Relaxed structures: amorphous SiO2/HfO2 with an oxide layer of 50% Eu and 50% Gd

Each slab has the added oxide between SiO2 below and HfO2 above. Learned potentials melted, quenched and relaxed it. DFT then relaxed only its middle, for up to 12 steps.

A slab (Eu4Gd4Hf24O108Si24), relaxed in r2SCAN:
164
Lattice="10.5 0 0 0 10.5 0 0 0 29" pbc="T T F"
O 5.556 5.339 5.162
O 2.915 6.08 5.189
O 3.831 10.454 5.202
O 4.749 7.971 5.283
O 6.627 9.704 5.306
O 1.243 9.675 5.437
O 7.293 3.114 5.715
Si 4.431 6.442 5.668
O 9.223 9.119 5.705
Si 5.069 9.499 5.742
O 1.045 4.351 5.823
O 0.517 7.113 5.821
Si 2.395 0.167 6
O 1.891 1.73 6.055
O 9.864 2.401 6.126
Si 1.555 5.878 6.079
Si 6.113 4.17 6.161
Si 0.204 8.68 6.213
Si 7.862 9.688 6.383
Si 0.844 2.901 6.559
O 4.822 3.277 6.633
Si 8.362 2.306 6.692
O 8.015 0.734 6.871
O 4.457 6.346 7.282
O 5.171 9.845 7.341
O 6.718 4.893 7.5
O 2.683 10.059 7.487
O 7.599 8.615 7.598
O 1.917 5.953 7.66
O 0.293 8.938 7.82
Si 4.509 2.993 8.213
O 8.348 3.036 8.163
O 0.941 3.118 8.173
Si 3.371 5.82 8.345
Si 4.021 10.445 8.322
O 3.85 1.557 8.412
Si 7.117 3.914 8.743
O 3.652 4.265 8.762
O 5.882 2.926 9.063
Si 7.739 8.625 9.205
Si 0.052 8.443 9.358
O 9.085 7.682 9.523
O 9.877 1.617 9.652
Si 0.476 2.797 9.667
O 3.454 6.725 9.661
O 4.056 9.77 9.76
O 8.105 10.102 9.781
O 7.633 4.731 10.037
O 6.504 7.933 9.968
O 0.96 7.3 10.067
O 0.095 9.713 10.34
O 0.064 4.205 10.426
Si 9.393 0.342 10.517
O 1.726 2.446 10.61
Si 2.381 7.036 10.809
Eu 9.142 5.629 11.252
Si 3.893 9.626 11.36
Si 6.136 7.83 11.561
O 2.893 8.337 11.645
O 2.202 5.814 11.857
O 3.295 0.461 11.97
O 9.166 0.727 12.033
O 5.351 9.223 11.963
Hf 1.535 3.792 12.072
O 5.306 6.591 12.076
O 7.639 7.752 12.255
O 3.427 3.2 12.611
Si 2.994 1.685 12.995
O 10.424 4.437 13.062
O 1.387 1.937 13.232
O 9.525 6.702 13.537
Eu 3.75 6.423 13.629
Si 8.378 7.797 13.713
Gd 10.127 0.696 13.976
O 8.855 9.263 14.124
O 3.688 1.18 14.349
O 3.049 8.118 14.707
O 2.174 5.053 14.781
Hf 0.207 5.448 14.819
O 7.252 7.487 14.947
O 7.706 4.936 15.208
O 5.46 2.974 15.328
O 5.126 5.872 15.378
Si 4.709 1.55 15.511
O 0.865 10.299 15.59
Si 6.713 6.061 15.703
O 5.656 0.292 15.849
O 8.772 1.048 15.763
O 10.123 4.022 16.012
O 0.372 7.23 16.038
Gd 7.572 9.656 15.954
Hf 1.835 8.72 16.067
Eu 7.694 2.95 16.163
Eu 3.62 4.162 16.356
O 3.839 1.78 16.903
O 6.756 6.281 17.35
O 3.47 9.275 17.493
O 8.902 8.957 17.601
O 3.699 5.768 17.731
Gd 10.271 0.494 17.759
O 6.375 1.949 17.804
O 1.182 2.314 17.773
O 1.135 5.66 17.936
Gd 4.863 7.524 17.928
O 6.295 9.331 17.864
Hf 5.003 0.432 18.04
Hf 10.489 3.972 18.007
O 0.97 9.003 17.978
O 8.907 2.718 18.172
Hf 10.222 7.304 18.228
O 9.117 5.466 18.32
O 3.399 3.802 19.263
O 8.689 0.407 19.384
O 3.516 0.527 19.409
Hf 7.472 2.075 19.437
Hf 2.303 2.197 19.448
Hf 2.504 5.67 19.399
Hf 7.472 5.861 19.371
Hf 2.346 9.241 19.424
Hf 7.663 9.193 19.389
O 3.438 7.533 19.607
O 8.749 7.507 19.662
O 1.004 0.43 19.841
O 6.724 4.01 19.789
O 6.212 7.426 19.81
O 6.162 0.434 19.869
O 0.882 3.886 19.901
O 0.937 7.39 19.88
O 2.152 2.197 21.511
O 7.402 2.197 21.509
O 2.153 5.698 21.513
O 7.403 5.699 21.511
O 2.156 9.192 21.516
O 7.404 9.195 21.512
O 4.875 2.205 21.705
O 10.125 2.196 21.703
O 4.874 5.708 21.707
O 10.126 5.7 21.707
O 4.875 9.203 21.706
O 10.127 9.197 21.706
Hf 0.741 0.448 21.994
Hf 5.99 0.453 21.993
Hf 0.74 3.949 21.994
Hf 5.99 3.956 21.993
Hf 0.744 7.449 21.998
Hf 5.993 7.455 21.995
Hf 3.405 2.204 23.095
Hf 8.653 2.197 23.094
Hf 3.405 5.704 23.099
Hf 8.655 5.698 23.096
Hf 3.408 9.202 23.1
Hf 8.656 9.197 23.096
O 9.8 0.447 23.518
O 2.109 0.454 23.469
O 4.551 0.455 23.518
O 7.358 0.452 23.468
O 9.8 3.946 23.517
O 2.109 3.954 23.469
O 4.551 3.955 23.519
O 7.359 3.952 23.467
O 2.114 7.448 23.474
O 7.363 7.449 23.469
O 9.805 7.449 23.524
O 4.557 7.456 23.526

A slab (Eu4Gd4Hf24O108Si24), relaxed in r2SCAN:
164
Lattice="10.5 0 0 0 10.5 0 0 0 29" pbc="T T F"
O 7.792 6.409 5.07
O 9.318 0.576 5.183
O 6.5 4.325 5.223
O 5.131 6.697 5.178
O 0.735 9.336 5.207
O 4.4 3.028 5.26
O 9.634 3.344 5.353
O 1.735 3.892 5.445
O 7.236 1.981 5.508
O 2.828 7.731 5.467
Si 6.416 5.857 5.644
O 10.344 5.91 5.561
Si 8.843 1.992 5.843
Si 5.953 2.95 5.824
O 9.013 8.357 5.823
Si 9.833 9.723 5.919
Si 0.259 4.372 5.964
Si 9.035 6.769 6.025
Si 2.049 9.017 6.064
Si 3.193 3.701 6.173
O 2.794 10.474 6.172
Si 3.943 6.858 6.28
O 3.531 5.275 6.654
O 3.059 2.506 7.295
O 6.294 5.914 7.274
O 9.304 1.963 7.412
O 5.747 2.725 7.413
Si 2.815 0.906 7.525
O 4.352 7.884 7.516
O 1.593 8.544 7.547
O 9.842 10.011 7.519
O 0.318 4.396 7.591
O 8.743 6.346 7.598
Si 10.226 0.905 8.246
O 1.346 0.961 8.216
O 3.918 0.04 8.41
Si 7.461 5.685 8.376
O 7.516 4.09 8.693
Si 4.227 8.934 8.783
Si 6.135 3.186 8.879
Si 0.354 5.153 9.086
O 1.207 6.528 9.095
Si 1.459 8.126 9.125
O 5.628 8.818 9.548
O 9.394 5.314 9.695
O 6.783 6.275 9.748
O 2.952 8.454 9.703
O 9.758 0.837 9.8
O 6.609 1.932 9.754
O 5.234 4.171 9.763
O 0.34 8.941 10.015
O 0.965 3.964 10.1
Eu 9.031 3.179 10.28
O 8.183 9.227 10.256
Si 9.619 9.853 10.644
Si 6.169 5.144 10.767
Si 6.639 9.048 10.807
Si 6.536 1.525 11.377
O 6.13 10.484 11.382
O 7.395 4.359 11.467
O 8.062 1.806 11.796
Si 1.134 3.893 11.797
O 5.089 5.584 11.873
O 6.552 8.038 12.037
O 2.158 2.724 12.179
O 9.717 10.186 12.218
O 5.579 2.386 12.326
O 10.084 3.535 12.282
O 1.477 5.342 12.389
Eu 3.726 1.946 13.436
Eu 8.163 3.386 13.416
Si 5.041 5.393 13.463
Si 9.325 0.003 13.817
O 3.972 4.285 13.981
O 5.317 10.419 14.046
O 6.516 5.013 14.07
Gd 2.303 6.288 14.066
O 4.554 6.826 14.077
Gd 6.338 8.353 14.127
O 8.169 1.184 14.288
O 8.558 9.143 14.331
O 0.167 0.489 14.533
Hf 6.415 0.836 15.293
O 1.257 7.789 15.251
O 5.333 2.423 15.366
O 2.623 2.279 15.557
O 7.444 6.867 15.598
Si 7.023 5.312 15.655
O 8.243 4.251 15.769
Gd 9.622 7.888 15.991
Hf 3.864 3.695 16.133
O 2.746 5.345 16.06
Eu 0.888 1.107 16.531
O 6.249 9.811 16.508
O 5.755 4.882 16.626
O 10.305 5.857 16.646
O 9.754 9.976 17.011
Gd 2.234 7.166 17.149
Hf 9.452 4.505 17.7
O 0.04 2.772 17.797
O 4.259 3.206 18.1
O 4.233 7.973 18.102
O 7.561 2.79 18.203
O 0.375 8.014 18.285
O 7.673 8.087 18.29
Hf 5.827 9.326 18.381
O 7.763 5.357 18.545
Hf 6.098 4.115 18.587
O 2.054 1.178 18.686
Hf 9.25 9.432 18.813
O 4.726 0.283 19.049
O 2.445 6.026 19.088
O 7.427 10.431 19.141
O 10.294 5.235 19.362
Hf 3.784 1.885 19.59
O 9.777 0.61 19.731
Hf 0.564 2.188 19.728
O 5.597 5.685 19.779
Hf 7.426 6.865 19.837
Hf 7.78 1.736 19.872
Hf 0.695 6.855 19.905
Hf 3.982 7.024 19.871
O 5.871 2.791 20.232
O 5.848 8.196 20.27
O 2.279 3.023 20.419
O 9.267 3.002 20.394
O 9.276 7.944 20.354
O 2.35 8.142 20.436
O 0.561 1.724 21.991
O 4.058 1.725 21.991
O 7.559 1.726 21.992
O 0.561 6.976 21.983
O 4.062 6.977 21.983
O 7.563 6.976 21.984
O 0.561 4.251 22.181
O 4.058 4.251 22.178
O 7.56 4.253 22.18
O 0.561 9.503 22.18
O 4.066 9.504 22.18
O 7.564 9.505 22.177
Hf 2.309 3.134 22.473
Hf 5.809 3.137 22.47
Hf 9.309 3.136 22.472
Hf 2.313 8.388 22.463
Hf 5.814 8.388 22.464
Hf 9.311 8.387 22.466
Hf 0.561 0.471 23.574
Hf 4.064 0.471 23.573
Hf 7.563 0.472 23.574
Hf 0.562 5.723 23.568
Hf 4.06 5.724 23.566
Hf 7.561 5.724 23.568
O 2.309 1.764 23.949
O 5.806 1.768 23.946
O 9.313 1.766 23.946
O 2.31 7.016 23.936
O 5.811 7.019 23.938
O 9.314 7.017 23.94
O 2.311 4.574 23.998
O 5.809 4.578 23.992
O 9.31 4.576 23.995
O 2.314 9.822 23.993
O 5.816 9.825 23.995
O 9.309 9.823 23.998

A slab (Eu4Gd4Hf24O108Si24), relaxed in r2SCAN:
164
Lattice="10.5 0 0 0 10.5 0 0 0 29" pbc="T T F"
O 3.676 7.601 5.038
O 3.082 10.198 5.172
O 2.122 2.226 5.334
O 2.661 4.949 5.328
O 5.307 5.463 5.253
O 0.123 4.007 5.529
O 5.762 9.239 5.545
Si 3.829 6.07 5.635
Si 4.127 9.036 5.717
O 0.396 0.261 5.762
O 7.866 4.524 5.787
O 7.292 7.121 5.778
O 8.358 9.813 5.841
Si 1.979 0.696 5.91
O 8.884 2.026 5.888
Si 1.704 3.715 5.891
Si 6.698 5.622 6.134
Si 9.169 3.607 6.212
Si 7.172 8.71 6.21
Si 9.377 0.523 6.34
O 3.804 6.419 7.218
O 4.008 9.13 7.333
O 2.336 0.606 7.505
O 1.901 3.538 7.494
O 6.119 5.39 7.686
O 9.402 3.874 7.797
O 7.287 8.563 7.844
O 9.405 0.626 7.967
O 8.967 6.445 8.081
Si 3.455 10.267 8.329
Si 4.685 5.792 8.409
Si 9.754 5.168 8.702
O 0.86 5.498 8.754
Si 8.414 7.812 8.755
O 4.608 0.813 8.852
Si 2.019 4.348 8.869
O 9.717 8.78 9.024
O 3.604 4.724 9.091
Si 9.781 10.39 9.343
O 5.116 6.803 9.614
O 2.829 9.488 9.572
O 0.634 0.646 9.832
O 1.397 3.322 9.976
O 7.633 7.495 10.132
O 9.268 4.775 10.236
Si 4.581 1.277 10.402
O 8.726 0.037 10.585
Si 1.474 1.823 10.575
O 3.015 1.497 10.792
O 5.475 2.497 10.835
Si 6.241 7.005 10.806
O 2.382 6.723 11.031
O 4.886 10.443 11.298
Eu 2.944 8.753 11.525
Si 9.683 4.438 11.747
O 6.386 5.682 11.653
O 5.661 8.171 11.847
O 0.844 1.923 12.056
Si 8.619 9.964 12.099
O 0.446 5.285 12.188
Eu 5.137 4.054 12.307
Si 2.047 5.811 12.306
O 8.949 8.457 12.412
Si 5.65 9.689 12.504
O 3.044 4.606 12.597
O 8.869 3.495 12.674
O 1.291 9.759 12.743
O 7.124 10.383 12.67
O 9.51 0.466 13.089
Si 0.658 0.695 13.096
O 2.024 6.928 13.547
O 4.699 9.693 13.781
Eu 10.431 7.78 13.917
O 6.102 3.166 14.097
Gd 7.877 1.821 14.257
O 1.201 1.273 14.506
O 10.089 5.825 14.754
O 4.759 5.583 15.396
O 6.64 0.439 15.474
O 9.458 0.991 15.736
O 7.418 5.491 15.724
Gd 2.839 6.716 15.701
Si 0.413 1.702 15.873
Hf 5.891 4.029 15.864
Eu 4.525 0.061 16.001
Gd 6.393 7.366 15.951
O 0.717 8.133 16.001
O 8.544 8.428 16.023
O 0.166 3.31 16.149
Hf 9.285 4.931 16.202
O 4.309 8.227 16.169
O 7.83 3.124 16.358
O 4.648 2.503 16.589
Si 9.9 8.072 16.952
O 1.336 1.371 17.148
Gd 7.973 10.465 17.103
O 9.675 6.55 17.527
O 2.882 6.581 17.887
O 5.827 9.671 17.869
O 5.965 6.967 18.011
O 3.062 9.697 17.959
O 6.061 4.27 18.086
O 9.801 9.276 18.058
O 2.577 3.786 18.326
O 9.584 4.221 18.256
Hf 0.736 2.888 18.443
Hf 4.259 8.04 18.365
Hf 7.833 3.079 18.451
O 9.196 1.566 18.562
Hf 4.446 2.941 18.551
O 6.445 1.692 18.68
O 4.114 1.312 19.603
Hf 2.536 0.002 19.661
Hf 5.924 0.064 19.693
O 0.987 1.337 19.711
Hf 2.563 5.528 19.659
Hf 6.152 5.72 19.693
Hf 9.681 5.719 19.73
Hf 9.84 10.471 19.717
O 0.911 6.606 19.812
O 7.921 6.621 19.88
O 4.319 6.683 19.956
O 7.847 9.935 19.976
O 0.803 4.089 20.16
O 7.764 4.058 20.173
O 4.453 4.167 20.164
O 4.349 9.294 20.155
O 0.931 9.351 20.219
O 2.614 0.05 21.804
O 6.114 0.052 21.799
O 9.604 0.052 21.801
O 2.615 5.301 21.809
O 6.118 5.304 21.81
O 9.607 5.302 21.812
O 2.618 2.772 21.997
O 6.115 2.775 22.003
O 9.613 2.776 22
O 2.617 8.022 22
O 6.119 8.022 22.003
O 9.616 8.022 22
Hf 0.866 3.889 22.289
Hf 4.367 3.889 22.291
Hf 7.864 3.892 22.294
Hf 0.865 9.137 22.285
Hf 4.369 9.136 22.284
Hf 7.866 9.138 22.284
Hf 2.616 1.3 23.387
Hf 6.114 1.298 23.387
Hf 9.612 1.301 23.386
Hf 2.617 6.552 23.392
Hf 6.118 6.551 23.397
Hf 9.615 6.553 23.396
O 0.858 0.005 23.757
O 4.368 0.002 23.757
O 7.861 0.005 23.758
O 0.867 2.445 23.809
O 4.363 2.444 23.816
O 7.864 2.447 23.817
O 0.867 5.255 23.764
O 4.366 5.255 23.766
O 7.863 5.255 23.774
O 0.867 7.698 23.815
O 4.367 7.697 23.814
O 7.869 7.7 23.819

A slab (Eu4Gd4Hf24O108Si24), relaxed in r2SCAN:
164
Lattice="10.5 0 0 0 10.5 0 0 0 29" pbc="T T F"
O 2.317 4.683 5.112
O 4.77 3.497 5.306
O 10.159 4.002 5.275
O 4.715 6.122 5.383
O 7.372 3.883 5.665
Si 3.841 4.795 5.705
O 1.594 2.268 5.886
Si 1.159 3.825 5.901
O 6.919 7.622 5.917
O 6.469 1.469 6.138
Si 6.066 3.047 6.189
Si 8.874 3.632 6.226
O 2.811 0.039 6.259
O 8.157 9.908 6.259
Si 5.41 7.195 6.393
O 8.982 2.022 6.52
O 4.389 8.449 6.461
O 9.612 7.793 6.673
Si 7.846 0.887 6.816
Si 8.081 8.376 6.801
Si 2.26 1.358 7.035
Si 3.17 9.232 7.152
O 3.602 4.779 7.304
O 1.856 8.238 7.319
O 1.033 4.197 7.488
O 8.996 4.578 7.549
O 3.384 2.216 7.847
O 5.712 3.369 7.761
Si 0.318 7.854 7.794
O 5.585 6.609 7.908
O 1.217 0.791 8.138
Si 4.162 3.597 8.246
O 7.768 0.681 8.401
Si 10.361 4.846 8.402
O 7.567 8.204 8.36
O 3.718 9.927 8.528
O 0.245 6.421 8.568
O 10.392 9.069 8.77
Si 6.29 7.446 9.101
Si 0.921 10.192 9.4
O 5.054 8.26 9.804
Si 7.913 1.364 9.891
O 9.244 2.321 9.867
O 4.281 3.648 9.858
O 10.309 4.593 9.988
Si 3.771 9.268 10.013
O 6.917 6.377 10.124
O 2.089 9.159 10.052
O 6.65 2.337 10.219
O 0.194 0.281 10.703
Si 5.414 3.099 10.944
Si 10.051 3.243 10.917
O 8.145 0.242 11.04
Eu 0.522 6.907 11.068
O 4.173 10.186 11.253
O 1.052 2.922 11.385
O 9.591 8.462 11.397
O 5.794 4.494 11.715
Si 6.525 5.99 11.655
O 2.505 6.929 11.665
Si 9.528 10.025 11.654
O 4.833 2.047 12.01
O 9.079 3.638 12.139
O 5.526 7.054 12.264
Si 3.986 0.737 12.493
O 7.875 5.906 12.499
O 2.442 1.179 12.708
Si 1.776 2.671 12.848
Gd 3.644 5.795 13.005
O 10.412 5.854 12.953
Si 9.045 4.977 13.094
O 9.773 10.347 13.215
O 2.975 3.671 13.294
O 4.46 10.494 13.841
O 0.676 2.834 13.977
Gd 5.767 8.613 14.026
O 7.791 9.015 14.308
O 4.73 6.783 14.645
O 8.867 4.7 14.655
Si 9.114 9.855 14.694
O 2.29 5.915 14.943
Eu 0.109 6.464 15.224
O 8.868 0.75 15.467
Eu 9.725 2.74 15.555
O 10.067 8.808 15.562
Eu 2.627 3.685 15.788
O 2.26 8.537 16.089
Gd 3.381 10.474 16.072
Hf 3.54 7.015 16.173
O 5.022 8.821 16.211
O 1.314 1.781 16.299
O 0.517 4.603 16.379
O 4.506 1.98 16.47
O 4.321 4.938 16.741
O 9.802 6.688 17.691
Gd 0.472 8.775 17.717
Hf 5.727 1.63 17.938
O 6.756 3.501 17.99
O 1.92 6.655 17.951
O 6.972 6.944 17.954
O 4.475 7.086 18.035
O 7.006 10.434 17.99
O 2 10.48 18.013
O 2.023 3.519 18.128
Hf 5.695 5.333 18.129
O 4.518 10.428 18.108
Hf 0.857 1.695 18.206
Hf 5.719 8.738 18.228
O 9.789 3.115 18.288
Hf 0.503 5.128 18.327
O 9.886 0.38 18.454
Hf 8.445 6.922 19.389
O 4.526 2.051 19.467
Hf 8.197 3.564 19.521
O 9.485 8.599 19.478
Hf 8.321 10.298 19.521
O 4.349 5.141 19.609
Hf 3.097 6.968 19.574
Hf 3.166 10.31 19.618
Hf 3.209 3.508 19.689
O 9.504 5.189 19.733
O 4.367 8.67 19.826
O 1.886 1.683 20.038
O 7.419 1.701 19.969
O 7.006 5.206 19.965
O 1.865 8.677 19.976
O 7.026 8.67 19.97
O 1.799 5.213 20.079
O 2.989 3.446 21.671
O 8.24 3.443 21.674
O 8.236 6.942 21.673
O 2.985 6.953 21.668
O 2.991 10.444 21.666
O 8.242 10.437 21.674
O 0.464 3.446 21.862
O 5.716 3.444 21.868
O 0.46 6.946 21.862
O 5.711 6.944 21.865
O 0.465 10.445 21.861
O 5.716 10.444 21.867
Hf 1.581 1.695 22.151
Hf 6.831 1.693 22.16
Hf 1.578 5.198 22.153
Hf 6.828 5.196 22.158
Hf 1.58 8.696 22.15
Hf 6.83 8.694 22.158
Hf 4.244 3.443 23.255
Hf 9.496 3.443 23.255
Hf 4.241 6.945 23.253
Hf 9.494 6.944 23.254
Hf 4.244 10.443 23.252
Hf 9.499 10.441 23.254
O 2.953 1.696 23.623
O 8.205 1.696 23.629
O 2.949 5.199 23.624
O 8.203 5.196 23.628
O 2.951 8.7 23.624
O 8.203 8.693 23.631
O 0.145 1.693 23.675
O 5.393 1.693 23.68
O 0.143 5.195 23.677
O 5.389 5.195 23.681
O 0.145 8.694 23.677
O 5.392 8.692 23.68

A slab (Eu4Gd4Hf24O108Si24), relaxed in r2SCAN:
164
Lattice="10.5 0 0 0 10.5 0 0 0 29" pbc="T T F"
O 1.498 8.148 5.07
O 4.139 8.991 5.2
O 9.318 9.075 5.172
O 6.758 9.815 5.439
O 3.448 6.298 5.49
Si 2.994 7.885 5.673
Si 0.307 8.926 5.861
O 0.81 10.486 5.964
Si 5.265 9.789 6.126
Si 8.231 9.89 6.098
O 5.073 0.924 6.3
O 8.931 0.849 6.489
O 4.364 3.748 6.53
O 0.397 2.699 6.742
Si 3.603 5.219 6.751
Si 0.012 1.104 6.853
Si 4.455 2.186 7.137
O 2.082 4.79 7.181
O 2.952 1.601 7.336
O 2.825 8.132 7.281
O 10.45 8.149 7.279
O 5.263 8.869 7.503
O 8.076 9.159 7.531
Si 1.056 3.74 7.851
O 4.382 6.175 7.858
O 8.307 6.559 7.95
Si 4.171 7.804 8.139
Si 9.045 8.014 8.109
O 0.596 0.721 8.351
O 5.297 2.321 8.536
Si 2.056 1.378 8.669
O 6.665 4.502 8.651
O 10.365 4.466 8.657
O 1.788 2.934 9.073
Si 7.447 5.811 9.18
Si 6.268 3.142 9.517
O 4.192 8.41 9.582
O 2.881 0.552 9.739
O 9.63 8.166 9.657
O 7.535 2.211 9.789
O 6.498 6.821 10.015
Si 10.004 4.728 10.23
O 8.474 5.247 10.318
O 1.913 7.886 10.38
Si 0.345 7.657 10.69
O 0.289 6.029 10.822
Eu 7.687 0.416 10.935
O 5.452 3.326 10.95
Si 3.39 8.258 10.959
O 10.239 3.56 11.311
Si 2.632 0.523 11.361
Si 6.027 7.426 11.485
O 6.477 8.993 11.511
O 1.097 0.516 11.668
O 4.387 7.207 11.7
O 3.345 9.612 11.815
O 3.472 1.812 11.936
O 10.475 8.264 12.114
Si 5.05 2.313 12.216
O 6.109 1.081 12.255
O 9.065 1.446 12.416
Si 9.834 2.856 12.742
O 6.745 6.765 12.785
Gd 8.895 6.911 13.066
Eu 10.326 10.23 13.303
O 0.685 2.632 13.623
O 8.839 3.901 13.551
O 4.791 3.025 13.651
Eu 2.624 3.942 13.679
O 8.53 8.942 13.706
Eu 6.449 9.678 13.969
O 1.941 5.918 14.32
O 4.324 10.354 14.385
O 4.455 6.336 14.534
O 1.614 10.313 14.507
O 8.641 5.995 15.043
Si 8.591 4.359 15.144
Si 3.01 9.802 15.139
Si 3.049 6.573 15.304
O 9.519 0.787 15.435
O 6.92 0.974 15.369
Gd 6.326 6.389 15.541
O 2.879 8.238 15.601
Gd 4.815 1.781 15.687
O 2.812 3.096 15.701
O 7.062 4.102 15.731
Gd 1.01 1.667 15.86
O 6.391 8.578 15.902
O 9.803 3.724 16.007
Si 8.21 1.107 16.33
O 3.059 0.194 16.529
O 3.118 5.823 16.743
O 8.089 2.362 17.435
O 5.584 5.757 17.54
O 5.364 0.492 17.612
O 4.76 3.089 17.608
O 8.236 10.473 17.58
O 1.164 2.743 17.749
Hf 2.803 4.065 17.735
O 0.858 0.083 17.79
O 1.052 8.025 17.769
O 8.242 7.981 17.8
O 8.293 5.131 17.901
O 1.008 5.179 17.867
O 4.559 8.338 17.895
Hf 6.407 9.139 17.882
Hf 6.564 4.049 17.99
Hf 9.957 3.96 18.086
Hf 2.736 9.146 18.05
Hf 9.888 9.087 18.228
Hf 4.804 1.473 19.248
Hf 4.695 6.66 19.206
Hf 8.137 1.261 19.344
Hf 1.222 1.375 19.305
O 2.996 2.43 19.3
Hf 1.165 6.564 19.299
Hf 8.148 6.583 19.332
O 9.863 2.413 19.436
O 6.528 2.542 19.477
O 3.101 5.146 19.535
O 2.86 7.676 19.517
O 6.419 7.732 19.466
O 2.926 10.428 19.607
O 9.934 7.679 19.654
O 6.546 10.426 19.74
O 6.455 5.17 19.767
O 9.938 5.17 19.802
O 9.805 10.379 19.782
O 1.211 1.072 21.389
O 4.696 1.065 21.384
O 8.216 1.067 21.389
O 1.213 6.322 21.384
O 4.713 6.318 21.387
O 8.194 6.321 21.389
O 1.207 3.799 21.586
O 4.705 3.789 21.57
O 8.201 3.794 21.576
O 1.211 9.045 21.576
O 4.709 9.041 21.578
O 8.213 9.045 21.586
Hf 2.959 4.912 21.867
Hf 6.451 4.914 21.871
Hf 9.954 4.91 21.869
Hf 2.96 10.162 21.869
Hf 6.459 10.156 21.868
Hf 9.963 10.164 21.875
Hf 1.207 2.326 22.973
Hf 4.703 2.325 22.965
Hf 8.204 2.328 22.967
Hf 1.211 7.578 22.967
Hf 4.708 7.574 22.971
Hf 8.208 7.574 22.973
O 2.955 1.034 23.345
O 6.454 1.034 23.331
O 9.961 1.036 23.346
O 2.961 6.285 23.339
O 6.454 6.282 23.349
O 9.956 6.285 23.335
O 2.961 3.476 23.395
O 6.451 3.474 23.395
O 9.949 3.475 23.395
O 2.958 8.726 23.397
O 6.458 8.724 23.398
O 9.963 8.724 23.398

A slab (Eu4Gd4Hf24O108Si24), relaxed in r2SCAN:
164
Lattice="10.5 0 0 0 10.5 0 0 0 29" pbc="T T F"
O 9.98 6.447 5.225
O 8.835 9.25 5.246
O 1.002 4.284 5.571
O 8.344 1.584 5.652
Si 9.176 7.733 5.863
O 4.013 0.08 6.027
O 3.7 4.014 5.988
O 8.813 4.104 5.966
O 5.351 8.254 6.019
O 2.123 1.965 6.092
Si 10.143 5.045 6.065
O 7.734 7.048 6.056
Si 8.335 0.041 6.174
O 6.27 3.27 6.237
Si 2.203 3.553 6.397
Si 7.845 2.907 6.488
O 1.362 9.98 6.45
O 6.756 10.362 6.514
O 5.545 5.747 6.607
Si 5.262 9.753 6.643
Si 2.582 0.539 6.679
Si 6.294 7.138 6.736
Si 5.084 4.227 6.805
O 10.095 8.07 7.16
O 9.394 0.018 7.43
Si 0.196 9.522 7.515
O 10.331 5.324 7.668
O 1.98 3.914 7.985
O 7.871 2.614 8.102
O 4.989 9.603 8.23
O 2.798 0.661 8.278
O 6.611 7.559 8.284
O 4.756 4.007 8.374
Si 0.583 4.335 8.714
O 10.26 2.956 8.887
O 0.914 9.46 8.964
Si 5.612 8.481 9.207
Si 8.75 2.903 9.433
Si 1.968 0.052 9.55
Si 4.79 4.275 9.948
O 4.427 7.64 9.873
O 0.763 5.071 10.14
O 8.447 4.302 10.194
O 0.829 0.969 10.28
O 6.092 5.153 10.306
O 6.563 9.226 10.27
O 9.172 9.587 10.3
O 3.576 5.199 10.432
O 8.71 1.652 10.488
O 7.945 7.047 10.509
O 3.019 10.062 10.696
Si 9.857 0.489 10.796
O 4.751 2.892 10.813
Si 7.562 5.498 10.874
Si 7.96 8.648 10.857
Si 3.684 6.737 11.005
O 2.122 7.145 11.105
Si 0.922 6.087 11.422
O 10.131 6.907 11.831
Si 3.511 0.009 12.18
O 5.077 0.624 12.253
Si 4.48 2.221 12.266
O 9.98 0.454 12.397
O 2.921 1.584 12.399
O 4.441 6.794 12.402
O 7.506 5.427 12.487
O 7.89 8.944 12.463
O 1.313 5.217 12.79
Gd 7.94 0.501 13.323
O 3.021 9.606 13.404
O 5.064 3.05 13.488
Gd 8.788 7.133 13.495
Eu 5.548 5.405 13.685
Eu 0.962 0.838 14.104
Si 0.831 5.496 14.334
O 9.717 5.296 14.543
O 6.894 6.967 14.729
O 9.372 1.209 14.818
O 1.104 7.073 14.781
O 6.78 0.039 15.086
O 2.519 2.063 15.206
O 1.7 4.518 15.246
Hf 2.952 8.346 15.155
O 4.009 6.56 15.319
O 1.206 9.586 15.339
O 8.886 8.622 15.442
O 4.629 9.274 15.749
O 6.101 4.553 15.79
Hf 6.576 8.611 15.826
Gd 4.705 1.225 15.904
Si 2.186 3.301 16.194
Eu 8.269 5.046 16.351
Hf 0.103 8.214 16.356
Eu 8.361 0.878 16.769
Hf 4.702 5.511 16.85
O 3.572 3.797 16.947
O 10.082 6.364 17.091
O 2.319 8.203 17.12
O 8.816 3.093 17.207
O 6.303 1.743 17.446
O 1.168 3.154 17.422
O 3.333 1.049 17.48
O 6.321 6.791 17.452
O 7.077 9.39 17.555
O 10.07 0.978 18.293
O 10.03 8.593 18.273
O 3.431 6.147 18.378
O 5.612 4.49 18.733
Hf 10.067 2.993 18.787
O 8.364 5.165 18.797
Hf 9.985 6.502 19.049
Hf 2.984 8.061 19.011
Hf 6.442 2.735 19.11
Gd 2.613 4.212 19.173
O 4.49 9.762 19.239
Hf 3.076 0.764 19.303
O 0.505 4.786 19.279
Hf 6.646 6.107 19.304
Hf 6.48 9.25 19.424
O 1.706 9.831 19.422
Hf 10.114 10.032 19.601
O 1.488 2.167 19.846
O 8.289 2.447 19.825
O 8.107 7.471 19.845
O 8.111 10.259 19.818
O 4.708 2.078 19.855
O 1.314 7.255 19.851
O 5.129 7.441 19.851
O 3.05 3.535 21.457
O 6.554 3.54 21.459
O 10.051 3.537 21.453
O 3.065 8.789 21.464
O 6.561 8.79 21.469
O 10.056 8.786 21.466
O 10.056 1.012 21.648
O 3.056 1.013 21.654
O 6.556 1.016 21.66
O 3.056 6.266 21.652
O 6.556 6.266 21.659
O 10.056 6.265 21.652
Hf 1.305 2.13 21.938
Hf 4.805 2.131 21.945
Hf 8.307 2.131 21.942
Hf 1.307 7.381 21.947
Hf 4.808 7.383 21.951
Hf 8.308 7.385 21.952
Hf 3.052 4.795 23.038
Hf 6.554 4.796 23.043
Hf 10.054 4.795 23.037
Hf 3.057 10.047 23.046
Hf 10.058 10.049 23.044
Hf 6.558 10.048 23.05
O 1.303 3.506 23.407
O 4.803 3.506 23.412
O 8.305 3.507 23.411
O 1.31 8.757 23.416
O 4.808 8.759 23.421
O 8.308 8.758 23.424
O 1.304 0.699 23.47
O 4.804 0.698 23.474
O 8.311 0.7 23.471
O 1.305 5.945 23.468
O 4.802 5.945 23.474
O 8.307 5.946 23.472
